Relaxed crystal structures

MnAu (P4/mmm), relaxed in r2SCAN:
{"group": "P4/mmm", "cell": {"a": 3.283, "c": 3.052}, "sites": [["Mn", "1a", 0, 0, 0], ["Au", "1d", 0.5, 0.5, 0.5]]}

Au2MnAl (Fm-3m), relaxed in r2SCAN:
{"group": "Fm-3m", "cell": {"a": 6.365}, "sites": [["Mn", "4a", 0, 0, 0], ["Al", "4b", 0.5, 0.5, 0.5], ["Au", "8c", 0.25, 0.25, 0.25]]}

MnAuSb (F-43m), relaxed in r2SCAN:
{"group": "F-43m", "cell": {"a": 6.415}, "sites": [["Mn", "4a", 0, 0, 0], ["Sb", "4b", 0.5, 0.5, 0.5], ["Au", "4c", 0.25, 0.25, 0.25]]}

MnAuGe (F-43m), relaxed in r2SCAN:
{"group": "F-43m", "cell": {"a": 6.105}, "sites": [["Mn", "4a", 0, 0, 0], ["Ge", "4b", 0.5, 0.5, 0.5], ["Au", "4c", 0.25, 0.25, 0.25]]}

MnAuIn (F-43m), relaxed in r2SCAN:
{"group": "F-43m", "cell": {"a": 6.349}, "sites": [["Mn", "4a", 0, 0, 0], ["In", "4b", 0.5, 0.5, 0.5], ["Au", "4c", 0.25, 0.25, 0.25]]}

MnAuZn2 (Fm-3m), relaxed in r2SCAN:
{"group": "Fm-3m", "cell": {"a": 6.2}, "sites": [["Mn", "4a", 0, 0, 0], ["Au", "4b", 0.5, 0.5, 0.5], ["Zn", "8c", 0.25, 0.25, 0.25]]}

LiMnAuAl (F-43m), relaxed in r2SCAN:
{"group": "F-43m", "cell": {"a": 6.207}, "sites": [["Mn", "4a", 0, 0, 0], ["Al", "4b", 0.5, 0.5, 0.5], ["Au", "4c", 0.25, 0.25, 0.25], ["Li", "4d", 0.75, 0.75, 0.75]]}

LiMnAuGa (F-43m), relaxed in r2SCAN:
{"group": "F-43m", "cell": {"a": 6.221}, "sites": [["Mn", "4a", 0, 0, 0], ["Ga", "4b", 0.5, 0.5, 0.5], ["Au", "4c", 0.25, 0.25, 0.25], ["Li", "4d", 0.75, 0.75, 0.75]]}

MnCuAuAl (F-43m), relaxed in r2SCAN:
{"group": "F-43m", "cell": {"a": 6.16}, "sites": [["Mn", "4a", 0, 0, 0], ["Al", "4b", 0.5, 0.5, 0.5], ["Au", "4c", 0.25, 0.25, 0.25], ["Cu", "4d", 0.75, 0.75, 0.75]]}
